Relaxed structures: Pm-3m CuAu3(110) on Pna21 CdP2(100)

4 cells of CuAu3(110) on 3 of CdP2(100), with [1-10] along [010]; the film is strained by −3.0% and −4.5% in the plane and +5.9% along its normal. The learned potential PET-MAD placed the film on the substrate, for up to three pairs of terminations. DFT then relaxed up to 6 Å on each side of the interface, with the rest of the substrate held and the rest of the film rigid, and the same atoms of each slab alone.

The strained slab of Pm-3m CuAu3(110) alone (60 Au and 20 Cu atoms), relaxed in r2SCAN+rVV10:
80
Lattice="0 5.4024 0 -15.5102 0 0 0 0 28" pbc="T T F"
Au -14.136 1.015 6.856
Au -10.259 1.018 6.855
Au -6.383 1.015 6.858
Au -2.502 1.018 6.855
Au -12.198 2.692 7.921
Au -8.321 2.692 7.922
Au -4.442 2.692 7.92
Au -0.564 2.692 7.922
Cu -4.44 5.356 8.149
Cu -12.196 5.356 8.151
Cu -8.323 5.356 8.152
Cu -0.564 5.356 8.152
Au -14.135 4.072 9.343
Au -10.26 4.071 9.345
Au -6.38 4.074 9.339
Au -2.503 4.072 9.342
Au -14.136 1.404 9.638
Au -10.259 1.402 9.638
Au -6.38 1.406 9.639
Au -2.504 1.403 9.637
Cu -12.197 2.631 11.046
Cu -8.32 2.63 11.045
Cu -4.442 2.63 11.046
Cu -0.565 2.631 11.045
Au -12.198 5.287 10.998
Au -8.319 5.286 10.997
Au -4.442 5.285 10.996
Au -0.565 5.286 10.997
Au -14.137 1.232 12.521
Au -10.258 1.232 12.522
Au -6.381 1.231 12.522
Au -2.504 1.231 12.522
Au -14.137 3.937 12.471
Au -10.258 3.937 12.471
Au -6.381 3.936 12.47
Au -2.503 3.936 12.47
Au -12.197 2.615 13.995
Au -8.32 2.615 13.995
Au -4.442 2.615 13.995
Au -0.565 2.615 13.995
Cu -12.197 5.316 13.995
Cu -8.32 5.316 13.995
Cu -4.442 5.316 13.995
Cu -0.565 5.316 13.995
Au -14.136 1.264 15.493
Au -10.259 1.264 15.493
Au -6.381 1.264 15.493
Au -2.503 1.264 15.493
Au -14.136 3.965 15.493
Au -10.259 3.965 15.493
Au -6.381 3.965 15.493
Au -2.503 3.965 15.493
Cu -12.198 2.649 16.967
Cu -8.32 2.649 16.967
Cu -4.443 2.649 16.967
Cu -0.565 2.649 16.967
Au -12.197 5.292 17.003
Au -8.32 5.292 17.003
Au -4.442 5.292 17.003
Au -0.564 5.292 17.003
Au -14.137 1.402 18.372
Au -10.259 1.402 18.372
Au -6.382 1.402 18.372
Au -2.504 1.402 18.372
Au -14.135 4.074 18.663
Au -10.257 4.074 18.663
Au -6.38 4.074 18.663
Au -2.502 4.074 18.663
Cu -12.195 5.35 19.871
Cu -8.317 5.35 19.871
Cu -4.44 5.35 19.871
Cu -0.562 5.35 19.871
Au -12.196 2.675 20.082
Au -8.318 2.675 20.082
Au -4.441 2.675 20.082
Au -0.563 2.675 20.082
Au -14.133 1.008 21.178
Au -10.256 1.008 21.178
Au -6.378 1.008 21.178
Au -2.501 1.008 21.178

The interface (60 Au, 24 Cd, 20 Cu and 48 P atoms), relaxed in r2SCAN+rVV10:
152
Lattice="0 5.4024 0 -15.5102 0 0 0 0 46.08" pbc="T T F"
P -10.988 2.498 6.611
P -5.818 2.498 6.611
P -0.648 2.498 6.611
Cd -12.715 0.645 6.897
Cd -7.545 0.645 6.897
Cd -2.375 0.645 6.897
P -12.099 3.843 7.904
P -6.929 3.843 7.904
P -1.759 3.843 7.904
P -14.8 1.497 8.056
P -9.63 1.497 8.056
P -4.46 1.497 8.056
P -13.722 3.017 9.162
P -8.552 3.017 9.162
P -3.382 3.017 9.162
Cd -15.496 4.845 9.502
Cd -10.326 4.845 9.502
Cd -5.156 4.845 9.502
Cd -12.922 2.16 11.396
Cd -7.752 2.16 11.396
Cd -2.582 2.16 11.396
P -11.135 0.318 11.731
P -5.965 0.318 11.731
P -0.795 0.318 11.731
P -12.153 4.176 12.854
P -6.983 4.176 12.854
P -1.813 4.176 12.854
P -14.738 1.226 12.979
P -9.568 1.226 12.979
P -4.398 1.226 12.979
P -13.72 5.085 14.102
P -8.55 5.085 14.102
P -3.38 5.085 14.102
Cd -15.507 3.242 14.437
Cd -10.337 3.242 14.437
Cd -5.167 3.242 14.437
Cd -12.922 0.541 16.355
Cd -7.752 0.541 16.355
Cd -2.582 0.541 16.355
P -11.135 2.384 16.69
P -5.965 2.384 16.69
P -0.795 2.384 16.69
P -12.153 3.927 17.814
P -6.983 3.927 17.814
P -1.813 3.927 17.814
P -14.738 1.475 17.938
P -9.568 1.475 17.938
P -4.398 1.475 17.938
P -13.72 3.019 19.062
P -8.55 3.019 19.062
P -3.38 3.019 19.062
Cd -15.507 4.861 19.397
Cd -10.337 4.861 19.397
Cd -5.167 4.861 19.397
Cd -7.833 2.149 21.311
Cd -12.92 2.199 21.319
Cd -2.591 2.236 21.401
P -11.137 0.347 21.592
P -6.09 0.27 21.56
P -0.785 0.344 21.705
P -4.531 1.196 22.807
P -12.109 4.219 22.76
P -7.07 4.173 22.758
P -9.626 1.241 22.889
P -14.69 1.265 22.919
P -1.782 4.223 22.908
P -8.557 5.136 24.046
P -3.5 5.108 24.006
P -13.49 5.244 24.125
Cd -15.291 3.288 24.406
Cd -5.806 2.728 24.519
Cd -10.416 3.149 24.457
Au -3.193 1.63 25.379
Au -12.303 1.339 25.73
Au -8.031 1.378 25.813
Cu -4.109 4.185 25.984
Cu -8.227 4.071 26.119
Cu -12.318 4.111 26.168
Au -0.611 1.448 26.317
Cu -0.697 4.21 26.626
Au -10.253 0.065 27.335
Au -6.051 0.145 27.324
Au -10.306 2.727 27.257
Au -6.146 2.84 27.283
Au -14.081 2.791 27.524
Au -14.101 0.111 27.645
Au -2.652 2.846 27.708
Au -2.642 0.167 27.761
Cu -8.243 1.423 28.68
Au -8.299 4.109 28.795
Cu -12.095 1.404 28.977
Au -12.116 4.109 29.012
Cu -0.546 1.414 29.149
Cu -4.564 1.455 29.152
Au -4.545 4.145 29.185
Au -0.548 4.115 29.213
Au -10.18 2.718 30.415
Au -10.184 0.026 30.485
Au -6.526 0.077 30.479
Au -14.065 2.74 30.512
Au -6.507 2.765 30.482
Au -14.069 0.045 30.57
Au -2.527 0.053 30.611
Au -2.524 2.751 30.565
Au -12.201 1.415 32.029
Au -8.323 1.415 32.029
Au -4.446 1.415 32.029
Au -0.568 1.415 32.029
Cu -12.201 4.116 32.029
Cu -8.323 4.116 32.029
Cu -4.446 4.116 32.029
Cu -0.568 4.116 32.029
Au -14.14 0.064 33.527
Au -10.262 0.064 33.527
Au -6.385 0.064 33.527
Au -2.507 0.064 33.527
Au -14.14 2.765 33.527
Au -10.262 2.765 33.527
Au -6.385 2.765 33.527
Au -2.507 2.765 33.527
Cu -12.201 1.416 35.027
Cu -8.324 1.416 35.027
Cu -4.446 1.416 35.027
Cu -0.569 1.416 35.027
Au -12.199 4.116 35.032
Au -8.322 4.116 35.032
Au -4.444 4.116 35.032
Au -0.566 4.116 35.032
Au -14.138 0.067 36.516
Au -10.26 0.067 36.516
Au -6.383 0.067 36.516
Au -2.505 0.067 36.516
Au -14.139 2.761 36.515
Au -10.261 2.761 36.515
Au -6.384 2.761 36.515
Au -2.506 2.761 36.515
Au -12.199 1.413 38.06
Au -8.321 1.413 38.06
Au -4.444 1.413 38.06
Au -0.566 1.413 38.06
Cu -12.2 4.116 38.126
Cu -8.323 4.116 38.126
Cu -4.445 4.116 38.126
Cu -0.568 4.116 38.126
Au -14.138 0.034 39.506
Au -10.26 0.034 39.506
Au -6.383 0.034 39.506
Au -2.505 0.034 39.506
Au -14.137 2.796 39.501
Au -10.26 2.796 39.501
Au -6.382 2.796 39.501
Au -2.505 2.796 39.501

The strained slab of Pm-3m CuAu3(110) alone (60 Au and 20 Cu atoms), relaxed in r2SCAN+rVV10:
80
Lattice="0 5.4024 0 -15.5102 0 0 0 0 28" pbc="T T F"
Au -3.133 1.409 6.893
Cu -3.13 4.109 7.218
Au -0.589 1.419 7.808
Cu -0.683 4.121 8.042
Au -5.247 0.048 8.143
Au -12.008 1.436 8.078
Au -5.251 2.765 8.145
Cu -11.998 4.135 8.135
Cu -7.492 4.11 8.386
Au -7.56 1.4 8.459
Au -9.853 2.807 8.978
Au -14.123 0.066 9.131
Au -9.889 0.074 9.064
Au -14.129 2.784 9.127
Au -2.558 0.079 9.373
Au -2.558 2.749 9.375
Cu -4.527 1.415 10.737
Au -12.123 4.113 10.682
Au -4.613 4.115 10.661
Cu -12.161 1.411 10.763
Cu -0.511 1.417 10.764
Au -8.229 4.115 10.811
Au -0.518 4.119 10.779
Cu -8.331 1.421 10.924
Au -14.094 0.065 12.207
Au -10.272 0.061 12.22
Au -6.357 0.072 12.229
Au -2.527 0.062 12.221
Au -14.093 2.764 12.203
Au -10.273 2.77 12.22
Au -6.357 2.759 12.229
Au -2.525 2.771 12.222
Au -12.191 1.417 13.723
Au -8.313 1.417 13.723
Au -4.436 1.417 13.723
Au -0.558 1.417 13.723
Cu -12.191 4.118 13.723
Cu -8.313 4.118 13.723
Cu -4.436 4.118 13.723
Cu -0.558 4.118 13.723
Au -14.13 0.066 15.22
Au -10.252 0.066 15.22
Au -6.375 0.066 15.22
Au -2.497 0.066 15.22
Au -14.13 2.767 15.22
Au -10.252 2.767 15.22
Au -6.375 2.767 15.22
Au -2.497 2.767 15.22
Cu -12.191 1.418 16.721
Cu -8.314 1.418 16.721
Cu -4.436 1.418 16.721
Cu -0.558 1.418 16.721
Au -12.189 4.118 16.725
Au -8.312 4.118 16.725
Au -4.434 4.118 16.725
Au -0.556 4.118 16.725
Au -14.128 0.069 18.209
Au -10.25 0.069 18.209
Au -6.373 0.069 18.209
Au -2.495 0.069 18.209
Au -14.129 2.763 18.209
Au -10.252 2.763 18.209
Au -6.374 2.763 18.209
Au -2.496 2.763 18.209
Au -12.189 1.415 19.753
Au -8.311 1.415 19.753
Au -4.434 1.415 19.753
Au -0.556 1.415 19.753
Cu -12.191 4.119 19.819
Cu -8.313 4.119 19.819
Cu -4.435 4.119 19.819
Cu -0.558 4.119 19.819
Au -14.128 0.036 21.2
Au -10.25 0.036 21.2
Au -6.373 0.036 21.2
Au -2.495 0.036 21.2
Au -14.127 2.798 21.195
Au -10.25 2.798 21.195
Au -6.372 2.798 21.195
Au -2.495 2.798 21.195

The interface (60 Au, 24 Cd, 20 Cu and 48 P atoms), relaxed in r2SCAN+rVV10:
152
Lattice="0 5.4024 0 -15.5102 0 0 0 0 46.08" pbc="T T F"
P -10.988 2.498 6.509
P -5.818 2.498 6.509
P -0.648 2.498 6.509
Cd -12.715 0.645 6.794
Cd -7.545 0.645 6.794
Cd -2.375 0.645 6.794
P -12.099 3.843 7.801
P -6.929 3.843 7.801
P -1.759 3.843 7.801
P -14.8 1.497 7.953
P -9.63 1.497 7.953
P -4.46 1.497 7.953
P -13.722 3.017 9.059
P -8.552 3.017 9.059
P -3.382 3.017 9.059
Cd -15.496 4.845 9.4
Cd -10.326 4.845 9.4
Cd -5.156 4.845 9.4
Cd -12.922 2.16 11.293
Cd -7.752 2.16 11.293
Cd -2.582 2.16 11.293
P -11.135 0.318 11.628
P -5.965 0.318 11.628
P -0.795 0.318 11.628
P -12.153 4.176 12.752
P -6.983 4.176 12.752
P -1.813 4.176 12.752
P -14.738 1.226 12.876
P -9.568 1.226 12.876
P -4.398 1.226 12.876
P -13.72 5.085 14
P -8.55 5.085 14
P -3.38 5.085 14
Cd -15.507 3.242 14.335
Cd -10.337 3.242 14.335
Cd -5.167 3.242 14.335
Cd -12.922 0.541 16.253
Cd -7.752 0.541 16.253
Cd -2.582 0.541 16.253
P -11.135 2.384 16.588
P -5.965 2.384 16.588
P -0.795 2.384 16.588
P -12.153 3.927 17.711
P -6.983 3.927 17.711
P -1.813 3.927 17.711
P -14.738 1.475 17.836
P -9.568 1.475 17.836
P -4.398 1.475 17.836
P -13.72 3.019 18.959
P -8.55 3.019 18.959
P -3.38 3.019 18.959
Cd -15.507 4.861 19.294
Cd -10.337 4.861 19.294
Cd -5.167 4.861 19.294
Cd -12.947 2.154 21.202
Cd -2.532 2.214 21.202
Cd -7.837 2.222 21.292
P -11.19 0.278 21.505
P -0.772 0.346 21.517
P -6.021 0.355 21.542
P -4.38 1.259 22.706
P -12.198 4.163 22.664
P -7.028 4.236 22.736
P -1.782 4.227 22.678
P -14.747 1.247 22.782
P -9.703 1.223 22.804
P -13.719 5.098 23.93
P -8.608 5.158 23.981
P -3.264 5.242 23.967
Cd -5.09 3.254 24.133
Cd -0.058 3.113 24.349
Cd -10.93 2.783 24.488
Au -7.892 1.358 25.51
Au -2.198 1.286 25.624
Au -12.772 0.989 25.706
Au -9.137 4.093 26.137
Au -13.247 3.72 26.212
Au -5.253 1.444 26.264
Au -1.627 4.074 26.384
Au -5.438 4.206 26.627
Au -15.311 2.065 27.059
Au -11.102 2.414 27.358
Cu -11.236 5.135 27.556
Cu -15.068 4.925 27.675
Au -7.396 2.631 27.811
Cu -3.428 5.332 27.841
Cu -7.437 5.366 27.837
Au -3.394 2.599 27.875
Au -13.225 1.074 28.787
Au -1.386 1.065 29.067
Au -9.4 1.213 29.13
Au -13.164 3.733 29.101
Au -9.447 3.911 29.107
Au -5.423 1.168 29.219
Au -1.361 3.755 29.28
Au -5.406 3.862 29.388
Cu -15.002 2.499 30.65
Cu -7.417 2.548 30.647
Cu -11.275 2.554 30.642
Au -15.012 5.256 30.641
Au -11.311 5.286 30.609
Au -7.423 5.264 30.643
Cu -3.404 2.535 30.662
Au -3.405 5.278 30.655
Au -13.158 1.211 32.153
Au -9.281 1.211 32.153
Au -5.403 1.211 32.153
Au -1.526 1.211 32.153
Au -13.158 3.912 32.153
Au -9.281 3.912 32.153
Au -5.403 3.912 32.153
Au -1.526 3.912 32.153
Au -15.097 2.562 33.651
Au -11.219 2.562 33.651
Au -7.342 2.562 33.651
Au -3.464 2.562 33.651
Cu -15.097 5.263 33.651
Cu -11.219 5.263 33.651
Cu -7.342 5.263 33.651
Cu -3.464 5.263 33.651
Au -13.158 1.211 35.148
Au -9.281 1.211 35.148
Au -5.403 1.211 35.148
Au -1.526 1.211 35.148
Au -13.158 3.909 35.149
Au -9.281 3.909 35.149
Au -5.403 3.909 35.149
Au -1.526 3.909 35.149
Cu -15.098 2.562 36.621
Cu -11.22 2.562 36.621
Cu -7.343 2.562 36.621
Cu -3.465 2.562 36.621
Au -15.096 5.261 36.622
Au -11.219 5.261 36.622
Au -7.341 5.261 36.622
Au -3.464 5.261 36.622
Au -13.157 1.21 38.202
Au -9.279 1.21 38.202
Au -5.402 1.21 38.202
Au -1.524 1.21 38.202
Au -13.158 3.907 38.203
Au -9.28 3.907 38.203
Au -5.403 3.907 38.203
Au -1.525 3.907 38.203
Cu -15.096 5.26 39.353
Cu -11.218 5.26 39.353
Cu -7.34 5.26 39.353
Cu -3.463 5.26 39.353
Au -15.096 2.558 39.614
Au -11.218 2.558 39.614
Au -7.34 2.558 39.614
Au -3.463 2.558 39.614

The strained slab of Pm-3m CuAu3(110) alone (60 Au and 20 Cu atoms), relaxed in r2SCAN+rVV10:
80
Lattice="0 5.4024 0 -15.5102 0 0 0 0 26.88" pbc="T T F"
Au -13.162 1.167 6.754
Au -9.284 1.167 6.754
Au -5.407 1.167 6.754
Au -1.529 1.167 6.754
Au -13.162 3.931 6.755
Au -9.284 3.931 6.755
Au -5.407 3.931 6.755
Au -1.529 3.931 6.755
Cu -15.101 5.25 8.117
Cu -11.223 5.25 8.117
Cu -7.345 5.25 8.117
Cu -3.468 5.25 8.117
Au -15.101 2.548 8.193
Au -11.223 2.548 8.193
Au -7.345 2.548 8.193
Au -3.468 2.548 8.193
Au -13.162 1.2 9.719
Au -9.284 1.2 9.719
Au -5.407 1.2 9.719
Au -1.529 1.2 9.719
Au -13.162 3.899 9.718
Au -9.284 3.899 9.718
Au -5.407 3.899 9.718
Au -1.529 3.899 9.718
Cu -15.101 2.55 11.186
Cu -11.223 2.55 11.186
Cu -7.346 2.55 11.186
Cu -3.468 2.55 11.186
Au -15.1 5.251 11.19
Au -11.223 5.251 11.19
Au -7.345 5.251 11.19
Au -3.468 5.251 11.19
Au -13.162 1.199 12.7
Au -9.284 1.199 12.7
Au -5.407 1.199 12.7
Au -1.529 1.199 12.7
Au -13.162 3.9 12.7
Au -9.284 3.9 12.7
Au -5.407 3.9 12.7
Au -1.529 3.9 12.7
Au -15.101 2.55 14.197
Au -11.223 2.55 14.197
Au -7.345 2.55 14.197
Au -3.468 2.55 14.197
Cu -15.101 5.251 14.197
Cu -11.223 5.251 14.197
Cu -7.345 5.251 14.197
Cu -3.468 5.251 14.197
Au -13.162 1.199 15.694
Au -9.284 1.199 15.694
Au -5.407 1.199 15.694
Au -1.529 1.199 15.694
Au -13.162 3.897 15.695
Au -9.284 3.897 15.695
Au -5.407 3.897 15.695
Au -1.529 3.897 15.695
Cu -15.102 2.55 17.167
Cu -11.224 2.55 17.167
Cu -7.347 2.55 17.167
Cu -3.469 2.55 17.167
Au -15.1 5.249 17.168
Au -11.222 5.249 17.168
Au -7.345 5.249 17.168
Au -3.467 5.249 17.168
Au -13.161 1.198 18.748
Au -9.283 1.198 18.748
Au -5.406 1.198 18.748
Au -1.528 1.198 18.748
Au -13.161 3.895 18.749
Au -9.284 3.895 18.749
Au -5.406 3.895 18.749
Au -1.529 3.895 18.749
Cu -15.099 5.248 19.899
Cu -11.222 5.248 19.899
Cu -7.344 5.248 19.899
Cu -3.466 5.248 19.899
Au -15.099 2.546 20.16
Au -11.222 2.546 20.16
Au -7.344 2.546 20.16
Au -3.467 2.546 20.16
